Relaxed structures from a DFT study of an O vacancy holding one H in amorphous In-Ga-Zn oxide (In:Ga:Zn = 1:2:1)

They can include metastable forms and reference structures, such as a clean host or a free molecule. Learned potentials proposed many of the starting structures, and made any amorphous part.

A periodic cell (Ga36HIn18O98Zn18, charge -1), relaxed in HSE06:
171
Lattice="13.0226 0 0 0 13.0226 0 0 0 13.0226" pbc="T T T"
O 11.053 12.944 0.108
O 0.914 12.153 0.23
Zn 7.048 1.535 0.27
O 2.099 6.518 0.472
O 6.499 9.199 0.453
Ga 6.011 7.417 0.558
Zn 9.024 6.867 0.686
O 10.904 2.882 0.846
O 4.076 11.105 0.767
O 7.337 3.562 0.933
Ga 10.893 9.183 1.05
Zn 2.216 10.977 1.094
O 6.008 12.988 1.054
O 8.687 1.154 1.391
O 1.444 9.262 1.377
O 9.91 5.36 1.597
O 11.911 7.678 1.59
In 12.373 12.209 1.599
O 4.581 2.436 1.713
O 9.266 8.548 1.695
In 5.923 10.841 1.828
In 9.14 3.157 2.058
In 5.562 4.418 2.072
O 11.7 10.4 2.12
In 1.653 5.565 2.23
O 5.743 6.589 2.186
O 8.034 11.341 2.206
Zn 12.46 2.906 2.286
Ga 11.476 6.051 2.311
O 12.8 4.805 2.372
O 1.388 2.32 2.621
O 3.342 4.59 2.707
Zn 0.254 8.558 2.726
Ga 8.288 0.056 2.804
Zn 5.127 0.616 2.774
O 12.334 0.862 2.916
Ga 3.148 2.775 2.892
Ga 8.465 9.67 2.928
O 1.102 11.906 3.069
O 6.706 9.224 3.19
Ga 1.181 0.739 3.583
O 6.896 0.921 3.634
O 10.741 3.043 3.555
O 1.152 6.998 3.581
Ga 5.655 7.806 3.622
O 5.063 11.704 3.609
O 4.025 8.652 3.73
O 3.446 1.173 3.795
O 8.142 3.888 3.796
O 9.772 0.021 3.93
O 5.359 3.741 4.05
Ga 11.019 1.329 4.192
O 11.108 6.372 4.168
Zn 3.627 10.566 4.198
O 9.556 9.728 4.381
Ga 0.369 10.79 4.422
O 12.551 9.115 4.536
Zn 10.758 8.309 4.603
In 9.709 4.814 4.754
In 6.858 2.562 4.898
In 2.611 7.727 4.906
O 5.929 6.69 5.029
O 1.955 10.066 5.054
Ga 4.967 5.113 5.222
Zn 12.899 5.996 5.236
O 1.256 0.802 5.417
In 10.089 11.518 5.438
O 0.624 4.212 5.51
O 3.263 5.653 5.527
O 12.216 11.727 5.463
Ga 5.693 11.971 5.495
In 3.325 0.928 5.892
O 11.644 1.307 5.898
H 8.463 11.778 6.024
O 3.808 11.888 6.001
O 5.559 0.923 6.092
O 8.915 6.302 6.068
O 1.075 7.218 6.233
Zn 12.234 3.143 6.314
O 10.347 3.682 6.29
Ga 2.214 4.345 6.371
Ga 12.91 0.084 6.62
O 7.938 2.106 6.59
O 3.31 2.883 6.629
Zn 7.076 6.169 6.614
Zn 12.824 8.66 6.6
O 5.967 4.494 6.653
O 3.581 8.595 6.684
O 10.846 8.602 6.895
O 11.795 6.039 7.067
In 2.551 10.589 7.116
Ga 10.2 6.833 7.274
Zn 7.124 10.986 7.261
Ga 6.803 0.978 7.544
Ga 9.365 2.849 7.517
O 1.319 12.293 7.546
O 10.559 11.518 7.642
Zn 4.86 3.353 7.775
Ga 4.987 8.5 7.867
In 2.173 7.324 7.999
O 6.464 7.425 8.013
O 1.04 9.316 7.966
O 8.376 9.613 8.02
O 2.092 5.138 8.087
O 12.527 3.344 8.183
Ga 10.191 9.837 8.177
O 5.467 10.221 8.238
O 12.271 0.453 8.477
O 7.334 12.538 8.452
O 9.48 1.442 8.708
In 12.849 5.279 8.735
O 5.985 2.034 8.772
Ga 10.513 12.959 8.812
O 9.11 4.023 8.935
O 9.184 6.894 8.896
Ga 7.816 8.171 8.966
O 3.841 7.83 9.133
O 2.863 11.068 9.231
Ga 1.265 12.145 9.377
O 0.712 7.033 9.465
O 4.081 3.534 9.614
In 12.837 2.093 9.731
Ga 4.591 10.857 9.742
Ga 2.62 4.576 9.829
O 10.834 9.327 9.829
Ga 9.614 5.419 10.002
O 11.387 5.802 10.134
In 0.747 9.007 10.098
O 0.991 3.86 10.34
Zn 7.077 12.697 10.332
O 1.243 0.643 10.443
Ga 5.538 2.733 10.395
O 0.26 10.973 10.366
In 8.958 2.594 10.509
O 10.204 12.228 10.464
O 5.139 12.355 10.617
O 6.985 3.738 10.838
O 7.969 8.665 10.767
O 3.145 5.981 10.85
O 5.144 9.464 10.876
O 11.062 2.214 10.957
Ga 3.892 7.933 10.96
Zn 11.533 10.979 10.978
Ga 9.772 8.816 11.24
O 2.379 8.848 11.474
O 8.078 0.999 11.562
O 9.211 4.565 11.626
Ga 11.976 6.695 11.652
Ga 6.739 9.723 11.739
O 7.529 11.356 11.768
O 12.896 8.234 11.943
O 5.321 1.869 12.008
O 10.232 7.303 12.144
Ga 1.355 0.624 12.305
Zn 0.758 3.925 12.29
In 9.237 12.342 12.344
Ga 7.064 4.629 12.419
O 4.558 7.239 12.534
O 10.365 10.118 12.476
Ga 11.44 1.646 12.646
Ga 3.531 5.601 12.599
In 4.62 12.717 12.558
O 0.225 2.013 12.715
O 12.433 5.256 12.662
O 2.627 3.918 12.831
O 3.033 0.992 12.854
Zn 10.681 4.529 12.859
O 7.371 6.396 12.861
Ga 1.482 8.173 12.948
Ga 3.942 2.657 13.003
O 5.12 4.591 12.996

A periodic cell (Ga36HIn18O98Zn18, charge +1), relaxed in r2SCAN:
171
Lattice="13.0226 0 0 0 13.0226 0 0 0 13.0226" pbc="T T T"
O 11.022 12.96 0.053
O 0.921 12.169 0.239
Zn 7.094 1.529 0.285
O 2.144 6.568 0.462
O 6.486 9.208 0.451
Ga 6.024 7.42 0.553
Zn 9.022 6.875 0.678
O 4.076 11.156 0.847
O 10.905 2.901 0.876
O 7.337 3.565 0.935
Ga 10.862 9.217 1.015
O 6.049 12.999 1.103
Zn 2.216 11.07 1.227
O 1.423 9.335 1.375
O 8.67 1.218 1.534
O 11.912 7.708 1.531
O 9.902 5.384 1.627
In 12.343 12.215 1.557
O 4.595 2.426 1.732
O 9.263 8.533 1.698
In 5.944 10.829 1.836
In 9.137 3.226 2.079
In 5.572 4.417 2.071
In 1.653 5.485 2.126
O 11.397 10.547 2.115
O 5.753 6.579 2.173
O 8.065 11.328 2.241
Zn 12.462 2.902 2.293
Ga 11.478 6.096 2.303
O 12.776 4.807 2.463
Zn 5.116 0.62 2.73
O 1.411 2.32 2.676
O 3.354 4.596 2.746
Zn 0.294 8.512 2.669
Ga 8.341 0.022 2.836
O 12.3 0.865 2.939
Ga 8.496 9.65 2.939
Ga 3.187 2.772 2.956
O 1.1 11.91 3.023
O 6.732 9.215 3.211
O 1.197 6.947 3.521
Ga 1.155 0.726 3.593
O 10.715 3.057 3.598
Ga 5.689 7.776 3.617
O 4.078 8.657 3.74
O 5.184 11.721 3.708
O 3.528 1.14 3.82
O 8.098 3.93 3.816
O 6.926 0.724 3.865
O 5.305 3.679 4.046
O 9.731 -0.001 4.116
Ga 11.007 1.352 4.23
O 11.155 6.409 4.188
O 12.569 9.166 4.325
Zn 3.848 10.524 4.334
Ga 0.463 10.751 4.391
O 9.505 9.717 4.477
In 9.725 4.844 4.735
Zn 10.855 8.344 4.687
In 2.603 7.75 4.873
In 6.849 2.653 4.985
Zn 0.026 5.989 4.981
O 5.923 6.642 5.019
O 2.073 10.121 5.028
Ga 6.36 12.34 5.141
Ga 4.933 5.082 5.204
In 10.333 11.41 5.289
O 1.341 0.741 5.427
O 0.633 4.211 5.494
O 12.372 11.696 5.519
O 3.264 5.665 5.595
In 3.413 0.913 5.908
O 11.697 1.321 5.908
O 5.632 0.924 6.148
O 8.869 6.282 6.076
O 1.067 7.183 6.193
Zn 12.259 3.168 6.296
O 10.412 3.804 6.333
O 3.853 11.821 6.268
Ga 2.218 4.312 6.374
Ga 12.969 0.107 6.646
O 8.039 2.113 6.574
O 3.352 2.873 6.619
O 5.999 4.409 6.598
Zn 7.035 6.148 6.609
O 3.538 8.594 6.668
O 10.728 8.617 6.84
H 4.583 11.641 6.892
Zn 12.64 8.132 7.115
In 2.349 10.493 7.145
Zn 7.114 11.045 7.24
O 11.806 6.244 7.258
Ga 10.097 6.812 7.311
O 10.171 11.574 7.39
Ga 9.426 2.931 7.537
Ga 6.924 1.033 7.605
O 1.35 12.33 7.616
Zn 4.872 3.345 7.8
Ga 4.964 8.554 7.825
In 2.227 7.21 7.962
O 6.41 7.434 7.982
O 0.926 9.239 8.007
O 8.249 9.615 7.999
O 2.08 5.053 8.104
Ga 10.058 9.867 8.096
O 5.381 10.344 8.087
O 12.451 3.31 8.191
O 12.174 0.365 8.446
O 7.358 12.536 8.476
O 9.421 1.482 8.697
Ga 10.387 12.96 8.691
O 6.047 2.065 8.795
In 12.837 5.22 8.83
O 9.133 6.911 8.948
O 9.14 4.072 8.968
Ga 7.742 8.163 8.983
O 3.837 7.863 9.103
O 2.819 10.962 9.264
O 0.739 7.007 9.436
Ga 1.299 12.128 9.446
O 4.067 3.463 9.628
In 12.779 2.03 9.72
O 10.79 9.349 9.709
Ga 4.576 10.864 9.721
Ga 2.612 4.518 9.851
Ga 9.612 5.457 10.072
In 0.842 8.99 10.126
O 11.392 5.797 10.231
O 10.112 12.131 10.302
Ga 5.542 2.713 10.429
O 0.959 3.833 10.358
O 0.282 10.957 10.412
Zn 7.043 12.715 10.357
O 1.217 0.65 10.462
In 8.93 2.609 10.525
O 5.096 12.373 10.597
O 6.988 3.738 10.837
O 3.156 5.96 10.818
O 7.964 8.67 10.766
O 5.206 9.439 10.76
Zn 11.523 10.982 10.835
Ga 3.929 7.917 10.926
O 11.036 2.227 10.958
Ga 9.782 8.812 11.167
O 2.458 8.869 11.494
O 8.1 0.979 11.594
O 9.193 4.58 11.687
Ga 12 6.718 11.732
Ga 6.736 9.72 11.732
O 7.453 11.383 11.799
O 12.941 8.254 11.946
O 5.35 1.847 12.046
O 10.241 7.34 12.149
Ga 1.349 0.652 12.334
Zn 0.737 3.914 12.304
In 9.266 12.245 12.258
Ga 7.093 4.634 12.417
O 10.346 10.138 12.395
O 4.605 7.223 12.486
Ga 3.542 5.612 12.578
In 4.632 12.737 12.579
Ga 11.412 1.67 12.652
O 0.204 2.029 12.765
O 12.456 5.275 12.756
O 7.382 6.405 12.846
O 3.034 1.027 12.861
O 2.596 3.947 12.895
Zn 10.694 4.542 12.875
Ga 3.952 2.689 13.021
O 5.106 4.558 12.976
Ga 1.532 8.232 12.963

A periodic cell (Ga36HIn18O98Zn18, charge +1), relaxed in HSE06:
171
Lattice="13.0226 0 0 0 13.0226 0 0 0 13.0226" pbc="T T T"
O 11.005 12.973 0.055
O 0.914 12.185 0.247
Zn 7.112 1.526 0.29
O 6.453 9.214 0.44
O 2.184 6.563 0.487
Ga 6.019 7.419 0.546
Zn 9.03 6.879 0.694
O 10.894 2.897 0.876
O 4.081 11.173 0.862
O 7.336 3.577 0.952
Ga 10.835 9.226 1.02
O 6.053 12.999 1.1
Zn 2.21 11.058 1.202
O 1.428 9.318 1.34
O 11.887 7.713 1.522
In 12.332 12.213 1.541
O 8.659 1.24 1.572
O 9.916 5.388 1.637
O 4.575 2.427 1.712
O 9.239 8.554 1.701
In 5.944 10.831 1.847
In 9.139 3.234 2.091
In 5.538 4.419 2.052
O 11.365 10.571 2.087
In 1.671 5.525 2.163
O 5.708 6.586 2.161
Zn 12.457 2.921 2.3
Ga 11.485 6.103 2.319
O 8.04 11.333 2.3
O 12.8 4.83 2.428
Zn 0.288 8.515 2.637
Zn 5.131 0.629 2.735
O 1.387 2.281 2.678
O 3.331 4.561 2.741
Ga 8.335 0.032 2.856
O 12.276 0.839 2.931
Ga 3.154 2.742 2.92
Ga 8.489 9.65 2.97
O 1.082 11.898 3.022
O 6.723 9.204 3.204
O 1.196 6.971 3.539
Ga 1.104 0.7 3.593
O 10.745 3.061 3.589
Ga 5.67 7.776 3.61
O 5.19 11.722 3.71
O 3.563 1.169 3.826
O 8.148 3.909 3.844
O 4.067 8.658 3.767
O 6.923 0.742 3.879
O 5.355 3.727 4.028
O 9.72 0.017 4.142
Ga 11.007 1.357 4.224
O 11.159 6.404 4.198
O 12.567 9.193 4.269
Zn 3.856 10.527 4.358
Ga 0.463 10.755 4.402
O 9.519 9.724 4.495
Zn 10.896 8.362 4.742
In 9.745 4.843 4.754
In 2.577 7.787 4.893
In 6.856 2.669 4.979
Zn 0.022 6.013 5.028
O 5.921 6.652 5.01
O 2.07 10.13 5.046
Ga 6.355 12.354 5.142
Ga 4.932 5.096 5.199
In 10.331 11.426 5.284
O 1.357 0.704 5.412
O 0.632 4.226 5.507
O 12.363 11.693 5.522
O 3.26 5.669 5.59
In 3.413 0.925 5.891
O 11.739 1.321 5.877
O 5.612 0.931 6.146
O 8.87 6.259 6.088
O 1.063 7.212 6.218
Zn 12.256 3.17 6.302
O 10.392 3.753 6.323
O 3.846 11.831 6.273
Ga 2.22 4.316 6.374
Ga 12.976 0.099 6.64
O 7.992 2.13 6.596
O 3.331 2.867 6.632
O 5.975 4.425 6.601
Zn 7.025 6.158 6.602
O 3.537 8.598 6.684
O 10.756 8.58 6.875
H 4.579 11.65 6.886
In 2.348 10.512 7.151
O 11.782 6.18 7.252
Ga 10.091 6.792 7.318
Zn 12.659 8.046 7.325
Zn 7.119 11.043 7.254
O 10.161 11.561 7.378
Ga 9.396 2.922 7.541
Ga 6.879 1.034 7.604
O 1.349 12.339 7.626
Zn 4.856 3.354 7.804
Ga 4.968 8.565 7.832
In 2.269 7.19 7.943
O 6.411 7.448 7.982
O 0.939 9.3 8.03
O 8.253 9.6 7.998
O 2.094 5.058 8.106
Ga 10.057 9.853 8.08
O 5.375 10.351 8.09
O 12.48 3.298 8.19
O 12.166 0.369 8.425
O 7.341 12.55 8.476
O 9.427 1.477 8.698
Ga 10.388 12.956 8.67
O 6.006 2.055 8.8
In 12.837 5.196 8.834
O 9.126 6.892 8.949
O 9.146 4.058 8.977
Ga 7.749 8.153 8.986
O 3.851 7.843 9.101
O 0.657 7.069 9.28
O 2.835 10.988 9.267
Ga 1.301 12.125 9.449
O 4.092 3.517 9.65
In 12.767 2.016 9.709
O 10.768 9.342 9.701
Ga 4.583 10.873 9.725
Ga 2.607 4.517 9.857
Ga 9.62 5.444 10.073
In 0.898 8.999 10.119
O 11.396 5.805 10.215
O 0.953 3.832 10.341
O 10.149 12.124 10.279
Ga 5.553 2.729 10.432
O 0.304 10.948 10.425
Zn 7.043 12.718 10.364
O 1.193 0.648 10.46
In 8.949 2.604 10.529
O 5.111 12.352 10.636
O 5.218 9.441 10.747
O 3.076 5.987 10.819
O 7.96 8.657 10.766
Zn 11.536 10.94 10.807
O 7.009 3.726 10.855
Ga 3.951 7.923 10.917
O 11.043 2.215 10.958
Ga 9.774 8.805 11.164
O 2.483 8.865 11.492
O 8.124 0.977 11.594
O 9.206 4.576 11.683
Ga 11.987 6.712 11.727
Ga 6.741 9.721 11.729
O 7.499 11.363 11.776
O 12.992 8.203 11.898
O 5.353 1.849 12.037
O 10.242 7.341 12.146
In 9.298 12.241 12.203
Ga 1.343 0.655 12.328
Zn 0.74 3.909 12.29
Ga 7.099 4.632 12.429
O 4.638 7.189 12.439
O 10.355 10.125 12.38
Ga 3.542 5.603 12.555
In 4.632 12.741 12.596
Ga 11.414 1.675 12.656
O 12.454 5.268 12.73
O 3.036 1.02 12.826
O 0.202 2.027 12.763
O 2.614 3.934 12.835
Zn 10.695 4.545 12.893
O 7.387 6.398 12.873
Ga 1.552 8.204 12.945
Ga 3.954 2.68 12.997
O 5.109 4.561 12.969

A periodic cell (Ga36HIn18O98Zn18, charge +1), relaxed in r2SCAN:
171
Lattice="13.0226 0 0 0 13.0226 0 0 0 13.0226" pbc="T T T"
Ga 3.959 2.671 0.006
O 11.005 12.971 0.136
O 0.904 12.152 0.183
Zn 7.116 1.536 0.411
O 2.062 6.494 0.367
O 6.553 9.204 0.395
Ga 6.014 7.426 0.536
O 4.104 11.079 0.62
Zn 9.021 6.902 0.702
O 10.866 2.869 0.861
O 7.351 3.598 0.936
Zn 2.25 10.954 0.925
Ga 10.889 9.187 1.008
O 6.004 13.005 1.089
O 1.427 9.293 1.32
O 11.926 7.69 1.528
O 9.894 5.388 1.617
In 12.371 12.215 1.575
O 4.589 2.422 1.744
O 9.287 8.569 1.745
In 5.961 10.821 1.703
O 8.496 1.284 1.851
In 9.123 3.263 2.128
In 5.565 4.418 2.077
O 11.628 10.422 2.115
In 1.617 5.556 2.152
O 5.778 6.583 2.165
Zn 12.416 2.907 2.297
Ga 11.472 6.092 2.312
O 8.038 11.386 2.302
O 12.756 4.803 2.374
O 1.372 2.324 2.574
Zn 5.028 0.593 2.738
O 3.317 4.607 2.7
Zn 0.234 8.607 2.681
Ga 3.143 2.788 2.932
O 12.245 0.858 2.967
Ga 8.474 9.696 2.961
Ga 8.157 0.035 3.094
O 1.065 11.935 3.051
O 6.723 9.219 3.182
Ga 1.15 0.763 3.543
O 1.123 7.03 3.491
O 5.054 11.608 3.453
O 10.725 3.079 3.61
Ga 5.677 7.791 3.595
O 4.031 8.615 3.632
O 3.438 1.157 3.816
O 8.071 3.909 3.897
O 5.278 3.694 4.043
O 6.651 0.605 4.136
Zn 3.655 10.508 4.075
O 11.087 6.436 4.167
O 9.646 0.036 4.261
Ga 10.967 1.372 4.27
Ga 0.455 10.803 4.416
O 12.535 9.184 4.502
O 9.505 9.798 4.495
Zn 10.74 8.338 4.641
In 9.7 4.844 4.785
In 2.602 7.712 4.818
O 5.931 6.68 5.021
O 2.046 10.11 5.029
In 6.776 2.649 5.074
Ga 4.938 5.123 5.173
Zn 12.834 6.036 5.219
Ga 5.894 11.965 5.153
O 1.234 0.875 5.363
O 0.546 4.25 5.443
In 10.333 11.467 5.392
O 3.247 5.684 5.503
O 12.389 11.65 5.648
In 3.287 0.878 5.949
O 4.066 11.95 5.914
O 11.633 1.27 5.971
O 8.925 6.346 6.089
O 1.042 7.251 6.152
Zn 12.269 3.133 6.31
O 10.407 3.713 6.3
Ga 2.143 4.383 6.278
O 3.148 2.891 6.495
Ga 0.026 0.139 6.616
O 8.04 2.078 6.623
O 6 4.416 6.564
Zn 7.086 6.134 6.582
O 3.608 8.559 6.594
Zn 12.839 8.727 6.575
O 5.424 1.465 6.681
O 10.839 8.652 6.854
O 11.822 6.066 7.091
In 2.722 10.611 7.068
Zn 6.922 10.805 7.06
Ga 10.225 6.843 7.304
Ga 9.499 2.826 7.537
Zn 4.765 3.214 7.524
O 10.139 11.606 7.501
O 1.616 12.477 7.483
Ga 6.922 1.106 7.71
Ga 4.971 8.431 7.815
In 2.162 7.309 7.907
O 1.096 9.38 7.874
O 8.259 9.564 7.919
O 2.107 5.112 8.033
O 6.432 7.348 8.003
Ga 10.069 9.845 8.11
O 5.356 10.219 8.103
O 12.462 3.293 8.211
H 8.374 12.29 8.178
O 7.412 12.385 8.295
O 12.416 0.306 8.471
O 9.512 1.358 8.668
In 12.885 5.249 8.756
Ga 10.648 12.976 8.787
O 9.131 3.979 8.941
O 9.194 6.882 8.912
Ga 7.787 8.112 8.942
O 3.791 7.856 9.085
O 2.861 10.995 9.224
Ga 1.335 12.184 9.313
O 4.191 3.321 9.385
O 0.75 7.045 9.427
O 6.731 1.639 9.451
Ga 2.75 4.48 9.712
O 10.786 9.352 9.728
Ga 4.593 10.814 9.72
In 12.889 2.087 9.785
Ga 9.631 5.379 10.015
In 0.865 9.037 10.023
O 11.4 5.808 10.131
O 1.092 3.857 10.294
O 0.297 10.995 10.27
O 1.331 0.656 10.42
Ga 5.606 2.762 10.415
O 10.235 12.139 10.351
In 8.857 2.554 10.498
O 5.112 12.347 10.548
Zn 6.988 12.915 10.46
O 7.984 8.669 10.714
O 6.944 3.912 10.803
O 3.351 5.848 10.75
O 5.206 9.397 10.766
O 11.028 2.15 10.892
Ga 3.931 7.877 10.91
Zn 11.592 10.91 10.903
Ga 9.785 8.788 11.172
O 2.435 8.822 11.447
O 9.217 4.544 11.646
Ga 11.997 6.715 11.645
Ga 6.76 9.729 11.67
O 7.488 11.399 11.703
O 8.213 1.013 11.8
O 12.902 8.282 11.87
O 5.343 1.881 12.022
O 10.253 7.334 12.162
Ga 1.365 0.643 12.29
Zn 0.78 3.95 12.25
In 9.303 12.217 12.259
Ga 7.085 4.675 12.43
O 10.359 10.127 12.412
O 4.546 7.244 12.53
In 4.632 12.77 12.518
Ga 11.389 1.662 12.612
O 0.192 2.029 12.601
O 12.442 5.254 12.646
Ga 3.543 5.581 12.564
O 2.624 3.912 12.832
O 7.397 6.446 12.835
O 3.028 1.01 12.896
Zn 10.688 4.531 12.873
Ga 1.477 8.178 12.901
O 5.119 4.583 13.009

A periodic cell (Ga36HIn18O98Zn18, charge +1), relaxed in HSE06:
171
Lattice="13.0226 0 0 0 13.0226 0 0 0 13.0226" pbc="T T T"
O 10.991 12.976 0.131
O 0.892 12.161 0.191
Zn 7.133 1.537 0.415
O 2.083 6.493 0.377
O 6.525 9.217 0.392
Ga 6.007 7.432 0.535
O 4.103 11.101 0.638
Zn 9.028 6.9 0.709
O 10.854 2.864 0.862
Zn 2.243 10.95 0.908
O 7.344 3.607 0.953
Ga 10.873 9.191 1.014
O 6.006 13.009 1.083
O 1.423 9.287 1.294
O 11.903 7.696 1.546
O 9.906 5.387 1.622
In 12.352 12.205 1.561
O 4.564 2.426 1.723
O 9.27 8.584 1.741
In 5.954 10.828 1.715
O 8.493 1.299 1.871
In 9.12 3.27 2.139
In 5.525 4.421 2.062
O 11.608 10.431 2.105
In 1.633 5.575 2.161
O 5.74 6.591 2.159
Zn 12.407 2.924 2.299
Ga 11.477 6.09 2.324
O 8.015 11.392 2.336
O 12.777 4.82 2.357
O 1.347 2.28 2.588
Zn 5.049 0.605 2.741
O 3.292 4.574 2.703
Zn 0.244 8.597 2.667
Ga 3.111 2.758 2.903
O 12.213 0.831 2.959
Ga 8.464 9.702 2.969
Ga 8.157 0.044 3.104
O 1.031 11.923 3.051
O 6.718 9.213 3.173
O 1.161 7.048 3.483
O 5.059 11.613 3.462
Ga 1.073 0.737 3.552
O 10.738 3.078 3.604
Ga 5.67 7.793 3.592
O 4.032 8.619 3.665
O 3.492 1.19 3.823
O 8.115 3.895 3.923
O 5.331 3.734 4.024
O 6.66 0.623 4.141
Zn 3.668 10.509 4.114
O 11.09 6.427 4.176
O 9.637 0.045 4.28
Ga 10.958 1.375 4.266
Ga 0.45 10.804 4.427
O 12.548 9.181 4.495
O 9.509 9.805 4.492
Zn 10.756 8.348 4.642
In 9.714 4.844 4.806
In 2.608 7.709 4.833
O 5.938 6.69 5.016
O 2.04 10.129 5.05
In 6.785 2.663 5.07
Ga 4.952 5.133 5.166
Ga 5.896 11.982 5.154
Zn 12.827 6.027 5.257
O 1.261 0.81 5.358
In 10.32 11.473 5.387
O 0.552 4.25 5.459
O 3.257 5.679 5.49
O 12.365 11.644 5.643
In 3.31 0.893 5.91
O 11.675 1.276 5.939
O 4.062 11.96 5.924
O 8.933 6.334 6.102
O 1.051 7.25 6.156
Zn 12.269 3.134 6.328
O 10.399 3.688 6.301
Ga 2.154 4.386 6.277
O 3.134 2.881 6.504
Ga 0.023 0.121 6.617
O 8.019 2.095 6.632
O 5.993 4.423 6.56
Zn 7.083 6.146 6.582
O 3.604 8.565 6.607
Zn 12.854 8.73 6.583
O 5.422 1.473 6.668
O 10.847 8.651 6.862
O 11.814 6.062 7.103
In 2.71 10.619 7.074
Zn 6.928 10.801 7.071
Ga 10.226 6.851 7.311
Ga 9.472 2.835 7.545
Zn 4.758 3.215 7.518
O 10.126 11.606 7.489
O 1.571 12.434 7.502
Ga 6.905 1.111 7.706
Ga 4.971 8.436 7.822
In 2.171 7.307 7.907
O 1.113 9.367 7.889
O 8.265 9.553 7.921
O 2.12 5.118 8.026
O 6.436 7.361 8.005
Ga 10.066 9.847 8.105
O 5.368 10.214 8.115
O 12.475 3.31 8.222
H 8.372 12.311 8.156
O 7.415 12.4 8.283
O 12.389 0.333 8.452
O 9.503 1.368 8.672
In 12.889 5.254 8.758
Ga 10.635 12.984 8.771
O 9.193 6.878 8.914
Ga 7.791 8.109 8.948
O 9.127 3.979 8.952
O 3.8 7.839 9.082
O 2.884 11.014 9.216
Ga 1.342 12.163 9.328
O 6.71 1.637 9.443
O 4.207 3.34 9.386
O 0.758 7.039 9.406
Ga 2.753 4.479 9.703
O 10.767 9.353 9.725
Ga 4.604 10.815 9.723
In 12.881 2.082 9.769
Ga 9.641 5.379 10.014
In 0.874 9.013 10.024
O 11.404 5.822 10.12
O 1.103 3.836 10.279
O 0.309 10.964 10.267
O 10.262 12.14 10.336
O 1.291 0.64 10.421
Ga 5.614 2.769 10.414
In 8.875 2.566 10.511
Zn 6.984 12.924 10.46
O 5.123 12.328 10.581
O 3.342 5.845 10.744
O 7.982 8.666 10.719
O 6.959 3.897 10.829
O 5.212 9.398 10.764
O 11.039 2.145 10.895
Ga 3.94 7.877 10.902
Zn 11.597 10.89 10.885
Ga 9.78 8.788 11.175
O 2.44 8.809 11.436
O 9.238 4.543 11.636
Ga 11.989 6.707 11.646
Ga 6.763 9.736 11.671
O 7.52 11.391 11.682
O 8.224 1.018 11.79
O 12.921 8.253 11.857
O 5.33 1.886 12.012
Zn 0.786 3.941 12.23
O 10.255 7.338 12.161
In 9.321 12.225 12.214
Ga 1.351 0.642 12.288
Ga 7.066 4.676 12.449
O 10.366 10.12 12.406
Ga 3.545 5.58 12.549
O 4.559 7.233 12.508
In 4.63 12.774 12.53
Ga 11.391 1.664 12.617
O 0.19 2.027 12.616
O 12.443 5.244 12.626
O 2.633 3.91 12.812
O 3.022 1.002 12.86
Zn 10.692 4.529 12.883
O 7.393 6.441 12.86
Ga 1.487 8.164 12.889
Ga 3.946 2.659 13.01
O 5.119 4.593 13.007
